Relaxed point defects in Y3IrO6 (R-3)

Each is one defect in a periodic cell, named by the atoms that it adds and removes. Nearby atoms may have rearranged, and its site needn't be the most stable one. Unless it was free, the lattice is the bulk crystal's, which may come from another functional.

One interstitial Zn atom (Ir6O36Y18Zn, charge -4), loosely relaxed in r2SCAN:
61
Lattice="4.8345 -8.3737 0 -4.8345 -8.3737 0 0 0 -9.9957" pbc="T T T"
O -0.658 -9.448 -9.41
O -1.18 -12.654 -9.335
O 1.848 -11.436 -9.336
O 2.987 -8.138 -9.125
O -3.766 -6.896 -9.076
O 0.658 -1.717 -9.086
Y 0.821 -7.851 -8.647
Y -2.402 -5.169 -8.586
Y 1.503 -3.754 -8.577
Ir -0.02 -11.168 -8.396
Y -2.484 -8.747 -8.288
Y -0.88 -14.572 -8.154
Y 3.352 -10.199 -8.146
O -1.082 -6.886 -8.107
O -0.649 -3.943 -7.951
O 1.703 -5.885 -7.941
O 1.149 -9.682 -7.451
O 0.647 -12.902 -7.437
O -1.887 -10.959 -7.445
Ir -0.034 -5.593 -6.859
O -2.128 -8.668 -6.241
Zn 4.769 -8.364 -6.18
O -0.894 -14.599 -6.019
O 3.365 -10.255 -6.013
O -1.821 -5.31 -5.817
O 0.612 -7.215 -5.748
O 1.056 -4.238 -5.718
Y 0.72 -13.258 -5.284
Y -2.297 -10.615 -5.252
Y 1.465 -9.376 -5.273
Y -1.518 -7.315 -4.764
Y 2.237 -5.965 -4.783
Y -0.854 -3.487 -4.78
O -1.161 -12.467 -4.314
O 1.726 -11.447 -4.259
O -0.549 -9.54 -4.264
O 2.6 -8.051 -4.057
O -3.57 -6.486 -4.005
O 0.726 -2.17 -4.011
Ir -3.917 -8.518 -3.908
Ir -0.003 -11.182 -3.181
O -1.175 -6.979 -2.61
O 1.853 -5.854 -2.624
O -0.7 -3.847 -2.598
O 0.623 -12.821 -2.068
O -1.75 -10.912 -2.103
O 1.103 -9.816 -2.097
Y 2.483 -8.019 -1.938
Y -3.356 -6.548 -1.845
Y 0.856 -2.2 -1.847
Ir 0.003 -5.574 -1.658
Y -0.878 -8.907 -1.565
Y -1.531 -13.028 -1.463
Y 2.36 -11.563 -1.464
O -0.707 -15.1 -1.068
O 3.725 -9.793 -1.071
O -2.982 -8.61 -0.868
O 0.666 -7.355 -0.778
O -1.844 -5.273 -0.707
O 1.199 -4.136 -0.703
Ir 4.818 -8.377 -0.038

One interstitial Zn atom (Ir6O36Y18Zn, charge -3, atomic moments summing to 0.6 μB), loosely relaxed in r2SCAN:
61
Lattice="4.8345 -8.3737 0 -4.8345 -8.3737 0 0 0 -9.9957" pbc="T T T"
Ir 4.829 -8.378 -9.991
O -1.194 -12.615 -9.351
O 1.833 -11.477 -9.352
O -0.608 -9.442 -9.425
O 3.035 -8.131 -9.025
O -3.757 -6.93 -9.002
O 0.658 -1.686 -8.999
Y 0.852 -7.833 -8.656
Y -2.391 -5.195 -8.572
Y 1.499 -3.734 -8.559
Ir -0.011 -11.167 -8.402
Y -2.423 -8.764 -8.3
Y -0.882 -14.512 -8.209
Y 3.312 -10.237 -8.205
O -1.065 -6.918 -8.059
O 1.719 -5.862 -7.921
O -0.665 -3.933 -7.918
O 1.165 -9.693 -7.461
O 0.634 -12.91 -7.436
O -1.862 -10.92 -7.441
Ir -0.03 -5.587 -6.851
O -2.414 -8.637 -6.208
O -0.858 -14.724 -6.051
O 3.461 -10.097 -6.042
Zn 4.559 -8.326 -5.925
O 0.605 -7.225 -5.768
O -1.81 -5.306 -5.811
O 1.055 -4.212 -5.736
Y 0.741 -13.291 -5.288
Y -2.315 -10.639 -5.257
Y 1.448 -9.363 -5.292
Y -1.522 -7.332 -4.784
Y 2.237 -5.953 -4.816
Y -0.861 -3.447 -4.807
O -1.159 -12.497 -4.37
O 1.732 -11.442 -4.352
O -0.575 -9.527 -4.333
O 2.635 -8.041 -4.105
O -3.559 -6.511 -3.992
O 0.731 -2.177 -3.988
Ir -3.901 -8.534 -3.83
Ir -0.002 -11.182 -3.252
O 1.859 -5.859 -2.655
O -1.165 -6.99 -2.625
O -0.718 -3.863 -2.624
O 1.121 -9.819 -2.178
O 0.614 -12.811 -2.116
O -1.734 -10.913 -2.143
Y 2.534 -8.026 -1.98
Y -3.357 -6.553 -1.832
Y 0.844 -2.21 -1.826
Ir 0.01 -5.584 -1.668
Y -0.851 -8.913 -1.574
Y -1.54 -13.022 -1.478
Y 2.352 -11.578 -1.476
O -0.708 -15.083 -1.001
O 3.711 -9.813 -0.991
O -2.97 -8.625 -0.844
O 0.717 -7.363 -0.793
O -1.836 -5.289 -0.697
O 1.194 -4.136 -0.69

One interstitial Zn atom (Ir6O36Y18Zn, charge -1, atomic moments summing to 0.6 μB), loosely relaxed in r2SCAN:
61
Lattice="4.8345 -8.3737 0 -4.8345 -8.3737 0 0 0 -9.9957" pbc="T T T"
O -1.229 -12.522 -9.409
O 1.788 -11.477 -9.397
O -0.754 -9.387 -9.285
O 2.995 -8.155 -9.07
O -3.713 -6.987 -9.007
O 0.672 -1.666 -8.987
Y 0.81 -7.847 -8.551
Y -2.345 -5.24 -8.615
Y 1.512 -3.701 -8.58
Y -0.88 -14.465 -8.36
Ir -0.031 -11.137 -8.376
Y 3.268 -10.27 -8.266
Y -2.54 -8.751 -8.016
O 1.709 -5.846 -7.953
O -0.644 -3.982 -7.873
O -1.131 -7.002 -7.768
O 0.678 -12.921 -7.541
O -1.87 -10.845 -7.333
O 1.148 -9.715 -7.349
Ir 0.026 -5.605 -6.77
Zn 4.438 -8.268 -6.319
O -0.85 -14.701 -6.186
O 3.487 -10.044 -6.104
O -2.751 -8.687 -5.715
O -1.754 -5.324 -5.746
O 1.167 -4.249 -5.706
O 0.739 -7.237 -5.637
Y 0.792 -13.252 -5.393
Y -2.268 -10.812 -5.157
Y 1.583 -9.331 -5.178
Y -0.837 -3.445 -4.879
Y 2.382 -5.967 -4.773
Y -1.407 -7.305 -4.739
O 1.78 -11.435 -4.353
O -0.537 -9.533 -4.422
O -1.091 -12.587 -4.305
Ir -4.179 -8.438 -4.173
O -3.576 -6.47 -4.089
O 0.669 -2.115 -4.096
O 3.213 -8.092 -3.9
Ir 0.023 -11.165 -3.292
O -0.695 -3.889 -2.69
O -1.199 -7.062 -2.605
O 1.828 -5.949 -2.646
O -1.772 -10.88 -2.294
O 1.11 -9.747 -2.264
O 0.606 -12.785 -2.134
Y -3.37 -6.529 -1.911
Y 0.82 -2.229 -1.92
Y 2.494 -8.006 -1.805
Ir -0.017 -5.601 -1.677
Y -1.558 -12.996 -1.539
Y 2.357 -11.576 -1.535
Y -0.875 -8.942 -1.441
O -0.687 -15.044 -0.978
O 3.728 -9.839 -1.015
O -3.066 -8.636 -1.025
O 0.625 -7.356 -0.689
O -1.865 -5.288 -0.739
O 1.164 -4.117 -0.74
Ir -0.002 -0.018 -0.017

One interstitial Zn atom (Ir6O36Y18Zn, charge +1, atomic moments summing to 1 μB), loosely relaxed in r2SCAN:
61
Lattice="4.8345 -8.3737 0 -4.8345 -8.3737 0 0 0 -9.9957" pbc="T T T"
Ir -4.824 -8.382 -9.86
O 1.724 -11.651 -9.44
O -0.519 -9.483 -9.428
O -1.197 -12.681 -9.284
O 3.139 -8.1 -8.776
O -3.767 -7.023 -8.771
Y 0.914 -7.762 -8.583
Y -2.395 -5.256 -8.539
Y 1.516 -3.723 -8.489
O 0.588 -1.485 -8.506
Ir -0.012 -11.22 -8.363
Y 3.144 -10.361 -8.366
Y -2.258 -8.786 -8.293
Y -0.849 -14.462 -8.005
O -0.67 -3.986 -7.896
O -1.031 -6.961 -7.818
O 1.784 -5.805 -7.713
O 1.143 -9.709 -7.486
O 0.65 -12.929 -7.283
O -1.811 -10.88 -7.342
Ir 0.002 -5.555 -6.717
Zn 0.226 -0.658 -6.492
O 3.51 -10.071 -6.189
O -2.765 -8.7 -6.129
O -0.708 -14.948 -5.734
O 0.673 -7.229 -5.684
O -1.76 -5.293 -5.66
O 1.076 -4.101 -5.64
Y 1.429 -9.408 -5.354
Y -2.325 -10.749 -5.182
Y 0.848 -13.359 -5.135
Y -1.421 -7.405 -4.851
Y 2.245 -5.919 -4.755
Y -0.877 -3.374 -4.793
O -1.128 -12.507 -4.43
Ir -0.174 -16.405 -4.269
O 1.779 -11.414 -4.337
O -0.641 -9.499 -4.348
O 2.686 -8.196 -4.069
O -3.411 -6.867 -4.036
O 0.585 -1.57 -3.898
Ir -0.002 -11.18 -3.311
O -1.115 -7.035 -2.671
O -0.592 -3.834 -2.661
O 1.905 -5.903 -2.607
O 0.643 -12.904 -2.338
O -1.785 -10.929 -2.291
O 1.139 -9.851 -2.196
Y 2.525 -8.052 -1.864
Y -3.299 -6.603 -1.842
Y 0.84 -2.206 -1.815
Ir 0.039 -5.594 -1.652
Y 2.363 -11.655 -1.541
Y -0.784 -8.951 -1.541
Y -1.499 -13.03 -1.43
O -0.627 -15.15 -1.022
O -2.988 -8.672 -0.857
O 3.709 -9.875 -0.836
O 0.723 -7.353 -0.715
O -1.843 -5.359 -0.702
O 1.196 -4.09 -0.638

One interstitial Zn atom (Ir16O96Y48Zn, charge +2), relaxed in r2SCAN:
161
Lattice="9.6691 5.5824 6.6638 -9.6691 5.5824 6.6638 0 -11.1649 6.6638" pbc="T T T"
Ir -0.001 0.003 0.089
Zn 0.002 0.019 2.819
O -1.16 -1.419 3.997
O 1.809 -0.289 3.995
O -0.655 1.72 3.995
O 1.082 -4.173 4.374
O -4.161 1.153 4.373
O 3.074 3.031 4.373
Y 2.474 -2.424 4.822
Y -3.342 -0.928 4.821
Y 0.862 3.362 4.82
Y -0.853 -3.353 5.222
Ir -0.002 0.003 5.187
Y 3.331 0.946 5.22
Y -2.483 2.419 5.222
O -3.07 -3.027 5.598
O 4.156 -1.138 5.596
O -1.092 4.175 5.599
O 0.666 -1.755 6.04
O -1.859 0.304 6.039
O 1.188 1.462 6.037
Ir 4.816 -2.804 6.651
O -1.221 -6.884 7.253
O 6.579 2.397 7.257
O -5.36 4.504 7.254
O 1.857 -5.898 7.372
O -0.658 -3.805 7.359
O -6.043 1.345 7.374
O 3.625 1.34 7.358
O -2.973 2.475 7.359
O 4.18 4.564 7.374
O -4.2 -4.41 7.719
O 3.061 -2.55 7.73
O -3.745 -1.373 7.731
O 5.918 -1.424 7.721
O 0.679 3.933 7.731
O -1.725 5.845 7.721
O 1.013 -9.894 8.045
O -9.076 4.07 8.038
O 8.062 5.831 8.044
Y -3.376 -6.457 8.089
Y 7.28 0.315 8.09
Y -3.91 6.157 8.09
Y 2.49 -7.986 8.173
Y 0.844 -2.248 8.203
Y -2.375 0.397 8.202
Y -8.167 1.842 8.174
Y 1.526 1.862 8.201
Y 5.673 6.155 8.174
Ir 0 -5.546 8.333
Ir -4.809 2.777 8.334
Ir 4.805 2.78 8.333
Y -0.909 -8.681 8.442
Y -7.071 5.129 8.448
Y 3.328 -4.644 8.549
Y -2.494 -3.153 8.534
Y -5.692 -0.557 8.55
Y 3.978 -0.576 8.534
Y 7.979 3.565 8.453
Y -1.489 3.74 8.533
Y 2.359 5.211 8.55
O -3.08 -8.571 8.89
O 4.181 -6.735 8.924
O -7.93 -0.249 8.925
O 8.964 1.626 8.893
O -5.889 6.957 8.89
O 3.744 6.996 8.922
O -1.113 -1.399 8.961
O 1.767 -0.257 8.958
O -0.661 1.665 8.957
O 0.644 -7.315 9.323
O -1.866 -5.256 9.29
O 5.485 1.019 9.29
O -6.662 3.102 9.326
O -3.624 4.248 9.289
O 6.013 4.222 9.326
O 1.207 -4.147 9.351
O -4.2 1.032 9.351
O 2.989 3.125 9.351
Ir -4.829 -8.349 9.985
Ir -0.002 0.004 10.007
Ir 9.645 -0.001 9.986
Ir -4.821 8.361 9.985
O 3.671 -4.265 10.701
O -6.063 -4.217 10.66
O -3.016 -3.091 10.677
O 6.685 -3.133 10.659
O 4.183 -1.06 10.677
O -5.534 -1.042 10.702
O -1.174 4.16 10.676
O 1.858 5.319 10.702
O -0.63 7.363 10.659
O -3.707 -6.971 11.045
O -9.029 -1.658 11.048
O -1.778 0.259 11.05
O 7.891 0.283 11.046
O -4.189 6.7 11.046
O 3.073 8.649 11.049
O 5.949 -6.983 11.051
O 0.667 -1.66 11.05
O 1.105 1.415 11.05
Y -2.334 -5.189 11.441
Y 7.34 -5.205 11.438
Y -8.185 -3.75 11.439
Y 5.66 0.58 11.44
Y -3.332 4.62 11.439
Y 0.838 8.965 11.438
Y 1.541 -3.734 11.494
Y -4.01 0.538 11.494
Y 2.464 3.209 11.494
Ir -4.859 -2.797 11.671
Ir 4.852 -2.804 11.67
Ir 0.002 5.611 11.67
Y -5.648 -6.112 11.794
Y -1.515 -1.848 11.845
Y 8.117 -1.828 11.794
Y 2.359 -0.379 11.847
Y -0.851 2.24 11.847
Y -2.475 7.952 11.796
Y 4.021 -6.149 11.882
Y -7.341 -0.404 11.88
Y 3.315 6.563 11.883
O 1.784 -5.853 12.257
O -0.649 -3.929 12.256
O -5.967 1.385 12.258
O 3.728 1.412 12.255
O -3.085 2.531 12.257
O 4.177 4.479 12.259
O -7.879 -5.836 12.37
O 8.992 -3.896 12.377
O -1.118 9.747 12.367
O -4.158 -4.545 12.619
O 6.014 -1.322 12.619
O -1.863 5.876 12.619
O 5.569 -4.567 12.679
O -6.745 -2.535 12.679
O 3.012 -2.468 12.653
O -3.648 -1.369 12.652
O 0.632 3.85 12.653
O 1.17 7.111 12.68
Ir 0.021 -5.584 13.315
Ir 4.826 2.817 13.316
O -1.189 -1.444 13.993
O 1.845 -0.298 13.994
O -0.664 1.755 13.995
O 1.125 -4.176 14.364
O -4.186 1.118 14.365
O 3.053 3.069 14.365
Y 2.491 -2.385 14.788
Y -3.318 -0.96 14.787
Y 0.82 3.357 14.788
Ir -0.003 0.004 14.978
Y -0.811 -3.332 15.166
Y 3.292 0.972 15.169
Y -2.488 2.374 15.167
O -3.041 -3.053 15.614
O 4.166 -1.098 15.617
O -1.132 4.166 15.615
O 0.668 -1.739 15.968
O -1.847 0.295 15.968
O 1.171 1.455 15.969

One interstitial Fe atom (FeIr6O36Y18, charge +2, atomic moments summing to 3.9 μB), loosely relaxed in r2SCAN:
61
Lattice="4.8345 -8.3737 0 -4.8345 -8.3737 0 0 0 -9.9957" pbc="T T T"
Ir -4.829 -8.372 -9.924
O -1.238 -12.47 -9.389
O 1.755 -11.595 -9.397
O -0.506 -9.437 -9.388
O 3.22 -8.125 -8.664
O -3.776 -7.068 -8.719
O 0.583 -1.523 -8.654
Y 0.916 -7.782 -8.511
Y -2.352 -5.269 -8.524
Y 1.457 -3.692 -8.509
Ir 0.005 -11.167 -8.332
Y -0.874 -14.278 -8.211
Y 3.131 -10.388 -8.211
Y -2.248 -8.831 -8.211
O -1.054 -7.018 -7.725
O 1.779 -5.78 -7.734
O -0.709 -3.947 -7.728
O 0.666 -12.913 -7.325
O -1.834 -10.854 -7.332
O 1.187 -9.722 -7.328
Fe -4.816 -8.35 -7.215
Ir 0.007 -5.583 -6.671
O -0.635 -15.055 -6.013
O 3.68 -9.783 -6.002
O -3.043 -8.678 -6.013
O 0.683 -7.228 -5.611
O -1.753 -5.35 -5.604
O 1.096 -4.173 -5.618
Y 0.865 -13.4 -5.168
Y -2.358 -10.79 -5.176
Y 1.514 -9.309 -5.17
Y -1.491 -7.433 -4.792
Y 2.355 -5.956 -4.796
Y -0.845 -3.364 -4.801
Ir -0.001 -0.011 -4.841
O -1.103 -12.572 -4.414
O 1.779 -11.425 -4.405
O -0.66 -9.502 -4.409
O 3.006 -8.054 -3.973
O -3.638 -6.952 -3.976
O 0.644 -1.749 -3.975
Ir 0.003 -11.167 -3.365
O -1.175 -7.026 -2.654
O 1.846 -5.887 -2.656
O -0.647 -3.84 -2.658
O 0.655 -12.85 -2.333
O -1.78 -10.892 -2.332
O 1.134 -9.762 -2.332
Y 2.501 -7.98 -1.846
Y -3.322 -6.552 -1.844
Y 0.828 -2.223 -1.847
Ir 0.007 -5.583 -1.648
Y -1.532 -12.981 -1.518
Y 2.346 -11.592 -1.526
Y -0.799 -8.931 -1.518
O -0.661 -15.062 -0.963
O -3.038 -8.651 -0.959
O 3.703 -9.798 -0.938
O 0.713 -7.329 -0.656
O -1.859 -5.322 -0.667
O 1.161 -4.094 -0.655

One interstitial Fe atom (FeIr6O36Y18, charge +4, atomic moments summing to 3.9 μB), loosely relaxed in r2SCAN:
61
Lattice="4.8345 -8.3737 0 -4.8345 -8.3737 0 0 0 -9.9957" pbc="T T T"
Ir -4.831 -8.374 -9.901
O -1.247 -12.42 -9.436
O 1.723 -11.619 -9.437
O -0.46 -9.448 -9.435
O 3.255 -8.125 -8.596
O -3.823 -7.132 -8.595
O 0.58 -1.497 -8.602
Y 0.923 -7.777 -8.511
Y -2.359 -5.282 -8.498
Y 1.447 -3.685 -8.505
Ir 0.006 -11.17 -8.373
Y -0.905 -14.239 -8.277
Y 3.118 -10.415 -8.268
Y -2.201 -8.845 -8.272
O -1.05 -7.028 -7.747
O 1.782 -5.771 -7.745
O -0.722 -3.947 -7.745
O 0.628 -12.898 -7.352
O -1.791 -10.846 -7.35
O 1.176 -9.766 -7.353
Fe -4.83 -8.371 -7.153
Ir 0.002 -5.583 -6.695
O -0.615 -15.076 -6.06
O 3.697 -9.744 -6.06
O -3.075 -8.677 -6.058
O 0.686 -7.237 -5.652
O -1.771 -5.353 -5.65
O 1.091 -4.161 -5.654
Y 0.86 -13.388 -5.188
Y -2.351 -10.8 -5.184
Y 1.495 -9.312 -5.187
Y -1.484 -7.431 -4.829
Y 2.342 -5.948 -4.841
Y -0.856 -3.374 -4.835
Ir -0.001 0 -4.833
O -1.116 -12.587 -4.411
O 1.784 -11.423 -4.418
O -0.669 -9.494 -4.416
O 3.029 -8.04 -3.991
O -3.648 -6.978 -3.991
O 0.616 -1.726 -3.992
Ir 0 -11.169 -3.385
O -1.15 -6.983 -2.678
O 1.773 -5.887 -2.68
O -0.627 -3.866 -2.68
O 0.655 -12.859 -2.364
O -1.795 -10.892 -2.368
O 1.142 -9.755 -2.373
Y 2.501 -7.989 -1.856
Y -3.33 -6.549 -1.863
Y 0.831 -2.205 -1.858
Ir 0 -5.573 -1.662
Y -1.537 -12.98 -1.56
Y 2.338 -11.587 -1.569
Y -0.797 -8.939 -1.563
O -0.666 -15.052 -0.936
O 3.7 -9.794 -0.936
O -3.03 -8.64 -0.936
O 0.701 -7.295 -0.672
O -1.815 -5.342 -0.669
O 1.119 -4.122 -0.663

One interstitial Fe atom (FeIr6O36Y18, atomic moments summing to 3.8 μB), loosely relaxed in r2SCAN:
61
Lattice="4.8345 -8.3737 0 -4.8345 -8.3737 0 0 0 -9.9957" pbc="T T T"
Ir 4.819 -8.371 -9.973
O -1.186 -12.529 -9.417
O -0.533 -9.43 -9.438
O 1.9 -11.447 -9.311
O 3.099 -8.136 -8.88
O -3.763 -6.972 -8.902
O 0.615 -1.628 -8.895
Y 0.882 -7.836 -8.578
Y -2.372 -5.193 -8.561
Y 1.46 -3.715 -8.603
Ir 0.035 -11.155 -8.392
Y -2.365 -8.784 -8.389
Y -0.893 -14.401 -8.305
Y 3.302 -10.243 -8.05
O -1.078 -6.961 -7.916
O 1.707 -5.821 -7.884
O -0.68 -3.926 -7.785
O -1.848 -10.864 -7.534
O 0.662 -12.885 -7.367
O 1.192 -9.717 -7.339
Ir -0.022 -5.595 -6.774
O -2.708 -8.675 -6.205
O -0.775 -14.819 -6.147
Fe -4.287 -7.746 -5.97
O 3.561 -9.983 -5.788
O 1.114 -4.187 -5.771
O 0.61 -7.255 -5.717
O -1.777 -5.37 -5.631
Y -2.21 -10.82 -5.388
Y 0.823 -13.371 -5.222
Y 1.469 -9.364 -5.173
Y 2.277 -5.917 -4.873
Y -1.457 -7.442 -4.813
Y -0.78 -3.485 -4.761
O -1.118 -12.574 -4.388
O 1.719 -11.487 -4.424
O -0.672 -9.504 -4.344
Ir 4.421 -8.949 -4.195
O 2.691 -7.885 -4.082
O 1.004 -2.047 -4.086
O -3.817 -7.165 -3.943
Ir -0.003 -11.183 -3.322
O -1.234 -6.981 -2.687
O 1.808 -5.82 -2.693
O -0.683 -3.808 -2.62
O 0.666 -12.847 -2.302
O 1.134 -9.777 -2.31
O -1.708 -10.879 -2.177
Y 2.49 -7.966 -1.908
Y -3.364 -6.554 -1.855
Y 0.86 -2.202 -1.902
Ir -0.018 -5.562 -1.683
Y -0.806 -8.898 -1.561
Y -1.534 -12.992 -1.541
Y 2.356 -11.54 -1.466
O -0.705 -15.055 -0.983
O 3.723 -9.771 -1.018
O -3.017 -8.629 -0.956
O 0.69 -7.323 -0.74
O -1.888 -5.288 -0.703
O 1.17 -4.109 -0.732

One interstitial Fe atom (FeIr6O36Y18, charge -2, atomic moments summing to 3.8 μB), loosely relaxed in r2SCAN:
61
Lattice="4.8345 -8.3737 0 -4.8345 -8.3737 0 0 0 -9.9957" pbc="T T T"
Ir 0.006 -0.013 -9.906
O -1.222 -12.528 -9.4
O 1.824 -11.535 -9.351
O -0.593 -9.431 -9.336
O 3.09 -8.169 -8.862
O -3.723 -7.003 -8.867
O 0.656 -1.637 -8.834
Y 1.494 -3.713 -8.632
Y 0.89 -7.842 -8.535
Y -2.358 -5.238 -8.526
Ir 0.005 -11.185 -8.376
Y -0.875 -14.435 -8.274
Y 3.282 -10.308 -8.232
Y -2.396 -8.775 -8.222
O 1.714 -5.821 -7.97
O -1.074 -6.997 -7.889
O -0.643 -3.963 -7.842
O 0.688 -12.914 -7.406
O -1.853 -10.882 -7.434
O 1.204 -9.769 -7.407
Ir 0.02 -5.625 -6.808
O -0.835 -14.786 -6.174
O 3.556 -10.043 -6.053
O -2.767 -8.662 -6.047
O 0.678 -7.306 -5.782
O -1.739 -5.392 -5.728
O 1.142 -4.283 -5.714
Fe 0.237 -0.625 -5.607
Y -2.252 -10.872 -5.288
Y 1.47 -9.459 -5.261
Y 0.747 -13.484 -5.244
Y -1.417 -7.423 -4.776
Y 2.34 -6.071 -4.794
Y -0.818 -3.507 -4.835
O -1.104 -12.543 -4.37
O 1.758 -11.525 -4.379
O -0.631 -9.547 -4.379
O 0.792 -2.048 -4.16
O 2.597 -8.216 -3.954
O -3.299 -6.677 -3.932
Ir -0.299 -15.92 -3.79
Ir 0.019 -11.186 -3.277
O -0.664 -3.846 -2.68
O -1.096 -7.086 -2.605
O 1.824 -5.89 -2.629
O -1.742 -10.872 -2.233
O 0.637 -12.808 -2.143
O 1.121 -9.851 -2.117
Y 0.831 -2.117 -2
Y 2.54 -8.019 -1.796
Y -3.358 -6.57 -1.773
Ir 0.015 -5.579 -1.656
Y -1.541 -13.02 -1.537
Y 2.39 -11.61 -1.477
Y -0.794 -8.944 -1.457
O 3.744 -9.853 -0.908
O -3.006 -8.658 -0.897
O -0.718 -15.009 -0.765
O 1.16 -4.022 -0.774
O 0.692 -7.319 -0.663
O -1.838 -5.301 -0.663

One interstitial Fe atom (FeIr6O36Y18, charge -4), relaxed in r2SCAN:
61
Lattice="4.8345 -8.3737 0 -4.8345 -8.3737 0 0 0 -9.9957" pbc="T T T"
Ir 0.01 -0.017 -9.977
O -1.208 -12.522 -9.415
O 1.935 -11.469 -9.31
O -0.675 -9.415 -9.292
O 0.752 -1.753 -9.234
O 3.107 -8.188 -8.873
O -3.727 -7.021 -8.88
Y 1.525 -3.695 -8.603
Y 0.867 -7.882 -8.528
Y -2.331 -5.223 -8.539
Ir 0.041 -11.172 -8.394
Y -0.876 -14.438 -8.315
Y 3.453 -10.243 -8.08
Y -2.54 -8.801 -8.067
O 1.703 -5.841 -8.014
O -1.086 -6.996 -7.916
O -0.611 -3.975 -7.849
O 0.721 -12.91 -7.442
O -1.783 -10.907 -7.417
O 1.218 -9.777 -7.41
Ir 0.028 -5.637 -6.812
O -0.864 -14.709 -6.226
O 3.423 -10.062 -5.936
O -2.649 -8.58 -5.916
O 0.699 -7.328 -5.808
O -1.719 -5.35 -5.724
Fe 0.338 -0.881 -5.702
O 1.147 -4.339 -5.648
Y 0.72 -13.474 -5.265
Y -2.305 -10.8 -5.29
Y 1.43 -9.486 -5.251
Y 2.367 -6.095 -4.794
Y -0.793 -3.457 -4.83
Y -1.374 -7.369 -4.742
O -1.12 -12.514 -4.353
O 1.713 -11.55 -4.346
O -0.65 -9.539 -4.303
O 0.758 -2.001 -4.113
O 2.602 -8.248 -3.991
O -3.302 -6.646 -3.977
Ir -0.288 -15.92 -3.874
Ir 0 -11.181 -3.225
O -1.144 -7.085 -2.567
O 1.782 -5.901 -2.641
O -0.676 -3.846 -2.646
O -1.75 -10.881 -2.152
O 0.631 -12.793 -2.094
O 1.1 -9.83 -2.076
Y 2.561 -7.996 -1.86
Y 0.844 -2.171 -1.918
Y -3.412 -6.552 -1.842
Y -1.553 -13.045 -1.556
Ir -0.009 -5.598 -1.648
Y 2.382 -11.575 -1.441
Y -0.831 -8.934 -1.417
O 3.736 -9.788 -1.042
O -3.05 -8.6 -1.036
O 1.178 -4.11 -0.758
O -0.754 -14.98 -0.716
O 0.693 -7.34 -0.666
O -1.875 -5.299 -0.673

One interstitial Fe atom (FeIr6O36Y18, charge -3, atomic moments summing to 3.1 μB), relaxed in r2SCAN:
61
Lattice="4.8345 -8.3737 0 -4.8345 -8.3737 0 0 0 -9.9957" pbc="T T T"
Ir -4.825 -8.385 -9.951
O -1.202 -12.525 -9.405
O 1.881 -11.486 -9.311
O -0.638 -9.424 -9.307
O 0.723 -1.73 -9.113
O 3.092 -8.179 -8.887
O -3.717 -7.004 -8.889
Y 1.521 -3.725 -8.627
Y 0.878 -7.866 -8.534
Y -2.339 -5.226 -8.53
Ir 0.023 -11.177 -8.373
Y -0.868 -14.443 -8.292
Y 3.388 -10.266 -8.161
Y -2.478 -8.79 -8.168
O 1.709 -5.842 -7.991
O -1.083 -7.001 -7.898
O -0.614 -3.963 -7.843
O 0.713 -12.913 -7.422
O -1.837 -10.896 -7.42
O 1.228 -9.772 -7.404
Ir 0.023 -5.632 -6.808
O -0.87 -14.703 -6.197
O 3.521 -10.061 -5.994
O -2.73 -8.623 -6.001
O 0.68 -7.317 -5.79
Fe 0.284 -0.706 -5.761
O -1.72 -5.371 -5.715
O 1.131 -4.309 -5.674
Y -2.298 -10.852 -5.274
Y 1.451 -9.474 -5.256
Y 0.723 -13.474 -5.247
Y -1.405 -7.403 -4.764
Y 2.347 -6.083 -4.786
Y -0.804 -3.49 -4.79
O -1.12 -12.519 -4.353
O 1.739 -11.53 -4.367
O -0.648 -9.546 -4.361
O 0.795 -2.064 -4.071
O 2.598 -8.235 -3.976
O -3.302 -6.665 -3.965
Ir -0.302 -15.918 -3.84
Ir 0.011 -11.176 -3.254
O -1.124 -7.086 -2.599
O 1.795 -5.9 -2.631
O -0.687 -3.852 -2.635
O -1.728 -10.878 -2.171
O 0.638 -12.786 -2.118
O 1.108 -9.833 -2.101
Y 0.847 -2.159 -1.919
Y 2.552 -8.002 -1.829
Y -3.392 -6.553 -1.817
Y -1.538 -13.045 -1.551
Ir -0.002 -5.596 -1.648
Y 2.379 -11.582 -1.44
Y -0.812 -8.93 -1.433
O 3.733 -9.81 -0.978
O -3.023 -8.613 -0.967
O 1.181 -4.097 -0.765
O -0.737 -14.989 -0.729
O 0.69 -7.335 -0.663
O -1.86 -5.296 -0.663

One interstitial Fe atom (FeIr6O36Y18, charge -1, atomic moments summing to 4.8 μB), loosely relaxed in r2SCAN:
61
Lattice="4.8345 -8.3737 0 -4.8345 -8.3737 0 0 0 -9.9957" pbc="T T T"
Ir 0.001 -0.002 -9.975
O -1.213 -12.574 -9.364
O 1.793 -11.553 -9.425
O -0.61 -9.422 -9.388
O 3.055 -8.11 -8.975
O 0.688 -1.656 -8.968
O -3.761 -7.019 -8.861
Y -2.377 -5.238 -8.651
Y 1.505 -3.714 -8.555
Y 0.852 -7.816 -8.548
Ir 0.003 -11.168 -8.41
Y -0.881 -14.466 -8.252
Y 3.274 -10.288 -8.306
Y -2.407 -8.784 -8.265
O -0.667 -3.985 -7.953
O 1.757 -5.834 -7.889
O -1.107 -6.978 -7.832
O 0.662 -12.931 -7.456
O -1.825 -10.837 -7.432
O 1.172 -9.719 -7.45
Ir 0.015 -5.566 -6.819
O 3.593 -10.015 -6.213
O -0.75 -14.887 -6.063
O -2.83 -8.667 -6.078
O 0.71 -7.211 -5.764
O 1.149 -4.163 -5.795
O -1.716 -5.268 -5.732
Fe -4.477 -7.942 -5.457
Y 0.868 -13.244 -5.317
Y -2.239 -10.77 -5.285
Y 1.601 -9.355 -5.309
Y -1.392 -7.363 -4.891
Y -0.759 -3.334 -4.864
Y 2.304 -5.914 -4.799
O -1.092 -12.54 -4.43
O 1.761 -11.411 -4.421
O -0.586 -9.479 -4.429
O -3.495 -6.716 -4.229
O 0.95 -2.03 -3.957
O 2.57 -7.932 -3.919
Ir 4.242 -9.06 -3.757
Ir 0.009 -11.15 -3.333
O -1.196 -7.033 -2.735
O -0.665 -3.848 -2.68
O 1.848 -5.792 -2.63
O 0.631 -12.842 -2.313
O -1.7 -10.883 -2.179
O 1.091 -9.803 -2.187
Y -3.398 -6.595 -2.033
Y 2.464 -7.964 -1.757
Y 0.858 -2.231 -1.797
Ir -0.031 -5.58 -1.701
Y 2.361 -11.584 -1.562
Y -1.504 -12.982 -1.488
Y -0.836 -8.895 -1.519
O -0.661 -15.036 -0.954
O -3.02 -8.595 -0.967
O 3.69 -9.852 -0.884
O -1.94 -5.369 -0.8
O 0.62 -7.314 -0.686
O 1.158 -4.157 -0.687
